Relaxed structures from a DFT study of H on N's site at the threading mixed (a+c) dislocation in GaN (P63mc)

They can include metastable forms and reference structures, such as a clean host or a free molecule. Learned potentials proposed many of the starting structures, and made any amorphous part.

The defect in the dipole's cell (Ga336HN335, charge +2), relaxed in r2SCAN:
672
Lattice="19.2073 -19.3712 2.4399 18.9034 19.3712 -3.2153 0 0 10.3674" pbc="T T T"
N 16.957 11.994 -1.87
N 21.719 9.214 -1.77
N 20.172 11.985 -1.758
N 23.341 11.994 -1.79
N 15.473 14.846 -1.818
N 18.724 14.77 -1.663
Ga 13.682 10.151 -1.553
N 21.92 14.763 -1.639
Ga 28.032 7.504 -1.454
N 17.443 17.575 -1.452
Ga 26.45 10.179 -1.354
N 20.621 17.537 -1.438
Ga 16.898 10.113 -1.278
Ga 15.343 12.939 -1.323
Ga 24.918 7.431 -1.178
Ga 23.304 10.161 -1.171
Ga 24.939 12.921 -1.181
Ga 26.6 4.721 -1.087
Ga 18.553 7.349 -1.14
Ga 21.764 7.39 -1.078
Ga 20.12 10.133 -1.147
Ga 18.577 12.897 -1.131
Ga 21.777 12.908 -1.089
Ga 17.157 15.698 -1.007
Ga 20.34 4.614 -0.909
Ga 23.513 4.65 -0.926
Ga 20.361 15.672 -0.942
Ga 28.596 2.085 -0.778
Ga 35.32 0.98 -0.653
Ga 25.45 1.91 -0.678
Ga 19.083 18.452 -0.721
Ga 32.187 1.266 -0.635
Ga 19.14 1.824 -0.623
Ga 22.297 1.867 -0.626
Ga 30.302 -0.512 -0.496
N 32.511 4.758 -0.408
Ga 24.213 -0.892 -0.322
Ga 27.346 -0.807 -0.34
N 7.073 4.64 -0.285
Ga 12.848 0.541 -0.131
Ga 34.155 3.793 -0.141
N 10.351 4.574 -0.115
N 8.861 7.394 -0.066
Ga 26.214 -3.638 0.018
Ga 9.877 0.843 0.027
Ga 3.558 0.919 0.043
Ga 6.725 0.913 0.034
N 31.331 -4.399 0.137
N 10.526 10.205 0.097
Ga 29.497 -3.593 0.247
N 12.121 7.321 0.217
Ga 16.796 -3.79 0.316
Ga 5.439 3.695 0.257
Ga 8.65 3.663 0.327
N 13.719 4.405 0.401
N 29.566 4.827 0.432
Ga 7.209 6.466 0.45
N 13.726 10.175 0.42
N 28.004 7.473 0.484
Ga 11.926 3.573 0.555
Ga 10.428 6.409 0.637
N 15.334 7.28 0.589
N 26.414 10.185 0.59
N 15.376 12.966 0.644
Ga 31.281 -6.315 0.733
N 12.205 -4.756 0.729
N 16.922 10.121 0.688
Ga 15.403 -6.568 0.836
Ga 31.21 4.049 0.788
N 18.573 7.329 0.823
N 24.908 7.417 0.766
N 20.121 10.135 0.81
N 23.286 10.166 0.779
N 18.574 12.918 0.829
N 24.896 12.947 0.768
N 10.645 -7.42 0.893
N 17.135 4.503 0.927
N 26.613 4.689 0.851
N 21.771 7.375 0.876
Ga 12.084 9.197 0.865
N 21.752 12.929 0.864
N 33.474 -1.656 1.001
N 23.535 4.623 1.025
Ga 13.676 6.283 1.016
Ga 29.63 6.657 1.006
N 17.131 15.73 0.954
N 20.321 15.705 1.014
Ga 13.856 -9.239 1.083
N 20.372 4.581 1.051
Ga 28.024 9.294 1.095
Ga 13.703 12.04 1.072
N 7.553 -7.383 1.242
Ga 13.848 -4.04 1.188
Ga 33.118 -3.552 1.242
N 28.636 2.023 1.163
Ga 15.283 9.166 1.187
N 19.031 18.493 1.233
Ga 12.28 -6.562 1.341
N 9.223 -4.658 1.268
N 35.328 1.038 1.308
N 32.203 1.359 1.296
N 16.013 1.634 1.35
N 19.172 1.78 1.336
N 22.336 1.835 1.33
N 25.493 1.878 1.276
Ga 16.941 11.975 1.346
N 30.294 -0.548 1.419
Ga 16.957 6.397 1.403
Ga 26.509 6.541 1.354
Ga 18.516 9.197 1.404
Ga 24.883 9.255 1.358
Ga 23.342 11.996 1.444
Ga 15.463 14.788 1.388
Ga 10.698 -9.208 1.522
N 6.157 -4.606 1.494
Ga 28.188 3.84 1.501
Ga 23.376 6.484 1.534
Ga 21.721 9.227 1.46
Ga 20.161 11.977 1.468
N 11.196 -1.978 1.561
N 24.247 -0.924 1.633
N 27.373 -0.854 1.608
Ga 15.609 3.507 1.586
Ga 20.195 6.451 1.552
Ga 18.706 14.744 1.558
Ga 21.903 14.748 1.59
N 8.052 -1.846 1.68
N 14.759 -1.37 1.699
N 17.906 -1.057 1.721
N 21.086 -0.964 1.661
Ga 35.146 -0.85 1.734
Ga 18.814 3.652 1.745
Ga 25.133 3.736 1.703
Ga 9.163 -6.49 1.787
N 4.889 -1.831 1.754
N 12.832 0.573 1.799
Ga 21.998 3.699 1.775
N 34.135 3.885 1.789
Ga 17.427 17.534 1.773
Ga 20.598 17.513 1.789
Ga 10.828 -3.813 1.85
N 23.038 -3.711 1.941
Ga 32.117 -0.575 1.867
N 19.879 -3.748 2.018
N 26.245 -3.675 1.979
N 3.581 0.943 1.999
N 6.749 0.942 1.989
N 9.893 0.886 1.979
Ga 23.957 0.947 2.05
Ga 27.129 1.023 1.989
Ga 30.306 1.415 1.995
N 23.06 -14.726 2.117
Ga 7.763 -3.702 2.133
Ga 17.67 0.83 2.102
Ga 20.803 0.91 2.079
Ga 33.837 2.033 2.105
N 19.886 -14.72 2.184
N 24.826 -11.97 2.247
N 21.628 -6.486 2.186
N 24.821 -6.461 2.167
N 29.504 -3.565 2.181
Ga 14.653 0.578 2.245
N 5.464 3.72 2.215
N 21.627 -11.979 2.265
N 23.271 -9.225 2.257
N 26.489 -9.2 2.316
N 28.06 -6.405 2.318
N 16.775 -3.879 2.253
Ga 4.628 -3.689 2.251
Ga 29.025 -1.689 2.338
N 8.682 3.7 2.29
N 16.767 -14.648 2.38
N 18.473 -11.963 2.429
N 20.096 -9.243 2.357
N 18.478 -6.534 2.372
Ga 19.555 -1.883 2.437
Ga 22.713 -1.843 2.382
Ga 25.871 -1.799 2.374
Ga 12.872 -1.389 2.403
Ga 9.7 -0.998 2.383
Ga 6.515 -0.928 2.447
N 7.232 6.488 2.41
Ga 19.595 -18.45 2.513
Ga 16.391 -2.032 2.53
Ga 3.344 -0.923 2.482
N 11.96 3.598 2.513
N 16.94 -9.251 2.622
N 31.118 3.752 2.605
N 10.465 6.43 2.604
Ga 21.469 -15.684 2.717
N 31.346 -6.299 2.708
Ga 21.493 -4.622 2.687
Ga 24.667 -4.589 2.662
Ga 11.56 1.702 2.711
Ga 2.037 1.847 2.725
Ga 8.38 1.819 2.721
Ga 5.206 1.851 2.706
Ga 18.331 -15.673 2.831
Ga 23.222 -12.908 2.847
N 15.329 -11.935 2.759
Ga 23.239 -7.373 2.84
N 15.344 -6.554 2.775
Ga 27.919 -4.51 2.787
N 12.12 9.194 2.837
Ga 20.064 -12.915 2.937
Ga 21.699 -10.152 2.934
Ga 24.875 -10.129 2.907
Ga 20.093 -7.405 2.949
Ga 26.442 -7.334 2.896
Ga 18.391 -4.678 2.857
Ga 7.097 4.613 2.937
Ga 32.71 4.72 2.898
N 29.576 6.523 2.927
Ga 28.085 -10.119 3.033
N 13.791 -9.231 3.022
N 13.73 -3.777 3.009
N 13.739 6.296 2.994
N 27.982 9.237 3.033
N 13.722 12.06 3.045
Ga 18.558 -10.153 3.118
Ga 29.677 -7.284 3.138
Ga 10.358 4.53 3.098
Ga 16.944 -12.872 3.18
N 12.202 -11.886 3.24
Ga 16.973 -7.43 3.237
N 33.116 -3.527 3.2
Ga 8.851 7.375 3.15
N 15.313 9.168 3.159
N 12.217 -6.521 3.28
Ga 15.321 -4.713 3.331
N 26.468 6.491 3.295
N 24.861 9.232 3.304
Ga 10.491 10.184 3.309
N 16.96 11.99 3.313
Ga 31.378 -4.45 3.366
N 28.147 3.774 3.431
N 16.986 6.378 3.37
Ga 12.081 7.291 3.427
N 18.532 9.193 3.365
N 21.718 9.216 3.414
N 20.172 11.986 3.426
N 23.34 11.995 3.394
N 15.486 14.83 3.359
Ga 15.419 -10.129 3.456
N 10.642 -9.2 3.462
N 15.544 3.52 3.523
N 20.191 6.427 3.51
N 23.353 6.45 3.484
N 18.722 14.774 3.521
N 21.918 14.765 3.545
Ga 13.83 -12.796 3.608
Ga 13.758 4.415 3.638
Ga 29.777 4.725 3.622
Ga 13.682 10.151 3.63
Ga 13.845 -7.428 3.678
N 9.105 -6.459 3.73
N 35.095 -0.815 3.686
N 18.776 3.623 3.704
N 21.96 3.658 3.73
N 25.093 3.688 3.651
Ga 28.059 7.452 3.729
N 20.614 17.54 3.746
N 17.425 17.585 3.735
N 10.734 -3.735 3.785
N 32.097 -0.531 3.813
Ga 15.3 7.284 3.8
Ga 26.457 10.167 3.83
Ga 12.277 -10.082 3.894
N 27.069 0.974 3.945
N 30.228 1.317 3.917
Ga 16.899 10.111 3.907
Ga 15.346 12.928 3.862
Ga 12.352 -4.716 3.975
N 20.753 0.862 4.032
N 23.902 0.897 4.004
Ga 18.553 7.348 4.044
Ga 24.921 7.43 4.005
Ga 20.119 10.134 4.037
Ga 23.304 10.162 4.012
Ga 24.94 12.918 4.003
Ga 10.712 -7.4 4.14
N 7.697 -3.656 4.079
N 17.623 0.79 4.052
N 33.821 2.11 4.058
Ga 17.087 4.554 4.14
Ga 26.629 4.727 4.1
Ga 21.763 7.391 4.106
Ga 18.577 12.899 4.052
Ga 21.777 12.909 4.095
N 4.576 -3.652 4.202
Ga 33.459 -1.736 4.187
N 14.616 0.55 4.178
Ga 17.155 15.701 4.178
Ga 20.36 15.674 4.242
N 22.667 -1.892 4.336
N 25.832 -1.851 4.329
N 28.969 -1.766 4.3
N 12.821 -1.323 4.338
N 9.64 -0.948 4.342
Ga 20.34 4.614 4.275
Ga 23.516 4.652 4.258
N 19.506 -1.936 4.392
N 3.287 -0.882 4.436
N 6.455 -0.883 4.402
Ga 28.561 2.079 4.396
N 19.611 -18.418 4.47
Ga 7.578 -7.377 4.486
Ga 9.253 -4.682 4.512
N 16.389 -2.11 4.481
Ga 35.306 0.976 4.531
Ga 32.131 1.342 4.475
Ga 25.443 1.912 4.497
Ga 19.074 18.454 4.464
N 21.445 -4.662 4.638
N 24.644 -4.621 4.621
Ga 30.321 -0.535 4.62
Ga 15.986 1.712 4.572
Ga 19.139 1.824 4.561
Ga 22.295 1.867 4.556
N 21.487 -15.661 4.67
Ga 6.151 -4.618 4.731
N 11.496 1.785 4.669
N 1.979 1.886 4.68
N 5.156 1.89 4.661
N 8.338 1.867 4.678
N 18.337 -15.642 4.778
N 23.231 -12.891 4.802
N 23.221 -7.387 4.794
N 18.315 -4.735 4.802
N 27.918 -4.557 4.755
Ga 11.145 -2.065 4.795
Ga 27.351 -0.813 4.834
N 32.615 4.821 4.827
N 20.055 -12.9 4.885
N 21.684 -10.15 4.885
N 24.882 -10.123 4.865
N 20.047 -7.425 4.896
N 26.449 -7.346 4.859
Ga 8.021 -1.878 4.907
Ga 14.732 -1.282 4.937
Ga 17.883 -0.994 4.942
Ga 21.056 -0.926 4.888
Ga 24.214 -0.891 4.861
N 7.075 4.64 4.899
N 28.111 -10.114 4.999
Ga 4.862 -1.852 4.983
Ga 34.209 3.815 5.044
N 16.915 -12.851 5.117
N 18.521 -10.155 5.062
N 29.718 -7.292 5.112
Ga 12.848 0.541 5.054
N 10.351 4.574 5.069
N 8.862 7.395 5.117
Ga 18.083 -17.503 5.232
N 16.903 -7.461 5.179
Ga 23.01 -3.68 5.169
Ga 26.209 -3.642 5.201
Ga 9.877 0.844 5.211
Ga 3.558 0.919 5.227
Ga 6.725 0.913 5.218
Ga 23.104 -14.751 5.346
N 15.202 -4.805 5.269
N 31.325 -4.401 5.314
Ga 19.863 -3.707 5.251
N 10.527 10.206 5.281
Ga 19.956 -14.752 5.418
N 15.363 -10.146 5.394
Ga 21.627 -6.46 5.418
Ga 24.801 -6.437 5.393
Ga 29.478 -3.576 5.411
Ga 5.441 3.695 5.441
N 12.121 7.321 5.401
N 13.776 -12.828 5.541
Ga 21.665 -11.988 5.498
Ga 24.839 -11.979 5.473
Ga 23.279 -9.216 5.487
Ga 26.475 -9.198 5.538
Ga 28.021 -6.392 5.538
Ga 16.794 -3.793 5.5
Ga 8.651 3.664 5.511
Ga 16.866 -14.696 5.607
Ga 20.126 -9.232 5.594
N 13.767 -7.47 5.617
Ga 18.501 -6.501 5.612
N 13.72 4.405 5.585
N 29.756 4.668 5.616
Ga 7.21 6.467 5.633
N 13.727 10.173 5.603
Ga 18.537 -11.976 5.669
Ga 11.926 3.573 5.739
N 28.045 7.423 5.668
N 12.21 -10.131 5.831
Ga 10.429 6.409 5.821
N 15.335 7.279 5.773
N 26.429 10.166 5.774
N 15.377 12.968 5.83
Ga 16.995 -9.251 5.863
Ga 31.276 -6.315 5.911
N 12.203 -4.763 5.912
Ga 31.396 3.788 5.879
N 16.923 10.121 5.872
Ga 15.419 -11.95 5.997
Ga 15.402 -6.574 6.021
N 26.654 4.678 6.044
N 18.576 7.329 6.007
N 24.924 7.408 5.952
Ga 12.084 9.197 6.049
N 20.123 10.134 5.994
N 23.292 10.162 5.963
N 18.575 12.918 6.012
N 21.754 12.927 6.048
N 24.902 12.94 5.951
N 10.645 -7.432 6.078
N 17.137 4.503 6.111
Ga 29.681 6.543 6.093
N 21.777 7.373 6.06
N 17.132 15.73 6.138
N 33.464 -1.684 6.161
N 20.376 4.581 6.235
N 23.547 4.622 6.21
Ga 13.677 6.283 6.199
N 20.322 15.705 6.198
Ga 13.853 -9.252 6.268
N 31.941 1.967 6.346
Ga 28.044 9.259 6.261
Ga 13.706 12.036 6.257
N 7.554 -7.389 6.429
Ga 13.846 -4.048 6.371
Ga 33.113 -3.612 6.385
N 28.61 1.976 6.354
Ga 15.284 9.165 6.371
N 19.034 18.495 6.416
Ga 12.3 -11.911 6.487
Ga 12.278 -6.57 6.525
N 9.223 -4.662 6.452
N 35.248 1.047 6.499
N 16.012 1.635 6.533
N 19.171 1.781 6.52
N 22.333 1.836 6.513
N 25.482 1.875 6.455
Ga 26.531 6.529 6.531
Ga 24.891 9.249 6.539
Ga 16.942 11.975 6.531
N 30.34 -0.564 6.57
Ga 28.259 3.823 6.622
Ga 16.959 6.397 6.587
Ga 18.518 9.197 6.588
Ga 21.725 9.226 6.644
Ga 23.345 11.992 6.628
Ga 15.462 14.791 6.577
Ga 10.7 -9.226 6.704
N 6.157 -4.607 6.679
N 11.196 -1.98 6.745
Ga 20.199 6.451 6.736
Ga 23.385 6.482 6.715
Ga 20.163 11.976 6.652
Ga 18.708 14.742 6.742
N 21.087 -0.963 6.845
N 24.248 -0.923 6.816
N 27.373 -0.848 6.787
Ga 15.61 3.507 6.77
Ga 21.904 14.746 6.774
N 4.886 -1.83 6.938
N 8.051 -1.847 6.864
N 14.76 -1.367 6.884
N 17.906 -1.056 6.904
Ga 35.122 -0.85 6.921
Ga 18.816 3.653 6.929
Ga 25.153 3.735 6.874
Ga 9.164 -6.496 6.97
Ga 10.828 -3.816 7.034
N 12.831 0.572 6.983
Ga 22.005 3.7 6.957
N 34.123 3.915 7.008
Ga 17.435 17.533 6.957
Ga 20.6 17.513 6.973
N 23.039 -3.711 7.125
Ga 32.037 -0.954 7.144
Ga 30.252 1.297 7.136
N 18.019 -17.459 7.19
N 19.88 -3.746 7.202
N 26.243 -3.674 7.163
N 3.572 0.944 7.183
N 6.746 0.941 7.173
N 9.891 0.885 7.163
Ga 23.952 0.949 7.233
Ga 27.104 1.026 7.177
N 23.064 -14.725 7.301
Ga 7.764 -3.704 7.317
N 29.491 -3.54 7.344
Ga 17.669 0.831 7.286
Ga 20.801 0.911 7.262
Ga 33.768 2.069 7.273
N 19.9 -14.719 7.367
N 21.632 -11.978 7.449
N 24.828 -11.969 7.431
N 23.273 -9.224 7.44
N 21.629 -6.484 7.369
N 24.822 -6.46 7.351
N 16.774 -3.878 7.437
Ga 4.629 -3.69 7.435
Ga 14.652 0.578 7.429
N 5.461 3.719 7.399
N 20.1 -9.24 7.54
N 26.491 -9.198 7.5
N 28.063 -6.4 7.503
Ga 28.992 -1.688 7.527
N 8.681 3.7 7.474
N 16.804 -14.639 7.553
N 18.484 -11.957 7.612
N 18.48 -6.53 7.555
Ga 19.555 -1.881 7.621
Ga 22.713 -1.842 7.565
Ga 25.868 -1.8 7.556
Ga 12.873 -1.392 7.586
Ga 9.7 -0.999 7.566
Ga 6.515 -0.928 7.63
N 7.232 6.488 7.593
Ga 19.592 -18.453 7.698
Ga 16.391 -2.031 7.713
Ga 3.34 -0.923 7.667
N 11.96 3.598 7.697
H 31.232 4.154 7.674
N 16.946 -9.242 7.804
Ga 24.667 -4.588 7.846
N 10.465 6.43 7.787
Ga 21.476 -15.685 7.901
N 15.349 -11.914 7.938
N 31.349 -6.301 7.89
Ga 21.494 -4.621 7.87
Ga 11.56 1.701 7.895
Ga 2.025 1.848 7.909
Ga 8.379 1.819 7.905
Ga 5.202 1.851 7.889
Ga 18.347 -15.673 8.009
Ga 23.225 -12.908 8.031
Ga 23.24 -7.372 8.024
N 15.344 -6.552 7.959
Ga 18.392 -4.675 8.04
Ga 27.924 -4.504 7.968
Ga 32.716 4.813 8.042
N 29.581 6.567 8.045
N 12.121 9.195 8.021
Ga 20.069 -12.914 8.12
Ga 21.701 -10.151 8.118
Ga 24.876 -10.127 8.091
Ga 20.094 -7.403 8.132
Ga 26.443 -7.332 8.079
Ga 7.096 4.613 8.121
Ga 28.085 -10.118 8.217
N 13.792 -9.23 8.207
N 13.728 -3.776 8.19
N 13.739 6.296 8.177
N 27.982 9.258 8.205
N 13.723 12.06 8.229
Ga 18.562 -10.149 8.301
Ga 29.678 -7.283 8.323
Ga 10.358 4.53 8.281
Ga 8.851 7.375 8.334
N 15.313 9.168 8.343
Ga 16.954 -12.863 8.356
N 12.224 -11.887 8.421
Ga 16.976 -7.424 8.42
N 33.117 -3.525 8.359
N 12.215 -6.521 8.464
Ga 15.32 -4.711 8.514
N 26.479 6.488 8.481
N 18.531 9.194 8.549
N 24.863 9.231 8.487
Ga 10.491 10.184 8.493
Ga 15.427 -10.119 8.635
N 10.646 -9.205 8.643
Ga 31.409 -4.469 8.572
N 28.165 3.753 8.567
N 16.986 6.379 8.553
Ga 12.081 7.292 8.611
N 15.544 3.52 8.707
N 20.191 6.427 8.693
N 23.355 6.448 8.666
Ga 13.855 -12.782 8.782
N 25.091 3.678 8.825
Ga 13.758 4.415 8.822
Ga 13.845 -7.428 8.86
N 9.106 -6.462 8.912
N 35.1 -0.813 8.869
N 18.777 3.623 8.887
N 21.961 3.657 8.912
N 10.733 -3.736 8.968
N 32.082 -0.59 8.986
Ga 29.487 4.968 8.954
Ga 15.3 7.284 8.984
Ga 12.277 -10.09 9.074
N 27.091 0.99 9.135
N 30.307 1.4 9.08
Ga 12.351 -4.716 9.158
N 17.624 0.791 9.235
N 20.756 0.862 9.216
N 23.909 0.898 9.189
N 33.803 2.092 9.217
Ga 10.712 -7.405 9.321
N 7.697 -3.658 9.262
Ga 17.087 4.554 9.324
N 4.578 -3.654 9.386
Ga 33.496 -1.738 9.427
N 14.616 0.551 9.362
N 22.667 -1.891 9.519
N 25.833 -1.845 9.511
N 28.966 -1.732 9.469
N 12.821 -1.323 9.522
N 9.641 -0.949 9.525
N 19.507 -1.936 9.575
N 3.289 -0.883 9.62
N 6.456 -0.883 9.586
N 19.584 -18.415 9.656
Ga 7.584 -7.389 9.666
Ga 9.253 -4.684 9.695
N 16.39 -2.109 9.664
N 21.447 -4.661 9.822
N 24.648 -4.619 9.806
Ga 15.987 1.712 9.755
N 5.156 1.89 9.844
N 21.48 -15.662 9.854
Ga 6.153 -4.622 9.913
N 27.929 -4.547 9.94
N 11.496 1.784 9.853
N 1.979 1.887 9.862
N 8.338 1.866 9.861
N 18.32 -15.639 9.961
N 23.23 -12.892 9.985
N 24.882 -10.123 10.048
N 23.222 -7.386 9.978
N 26.451 -7.343 10.042
N 18.316 -4.734 9.985
Ga 11.145 -2.065 9.978
N 20.052 -12.901 10.07
N 21.684 -10.15 10.069
N 20.048 -7.424 10.079
Ga 8.022 -1.879 10.09
Ga 14.732 -1.281 10.12
Ga 17.883 -0.993 10.126
Ga 21.057 -0.926 10.072
N 18.521 -10.152 10.245
N 28.111 -10.114 10.182
Ga 4.863 -1.853 10.166
N 16.911 -12.844 10.301
N 29.721 -7.29 10.296
Ga 18.053 -17.498 10.415
N 16.904 -7.456 10.363
Ga 19.865 -3.706 10.435
Ga 23.011 -3.68 10.353
Ga 23.101 -14.752 10.531
N 15.202 -4.799 10.452
Ga 19.948 -14.753 10.603
N 15.365 -10.133 10.578
Ga 21.627 -6.459 10.602
Ga 24.802 -6.435 10.577
N 13.767 -12.771 10.729
Ga 21.664 -11.989 10.682
Ga 24.839 -11.979 10.657
Ga 23.279 -9.216 10.67
Ga 26.475 -9.197 10.722
Ga 28.023 -6.391 10.722
Ga 16.869 -14.68 10.81
Ga 20.127 -9.23 10.778
N 13.768 -7.46 10.8
Ga 18.502 -6.499 10.797
Ga 18.538 -11.972 10.852
N 12.207 -10.106 11.014
Ga 16.998 -9.244 11.047
Ga 15.43 -11.929 11.186
Ga 12.295 -11.871 11.672
N 18.02 -17.455 12.366
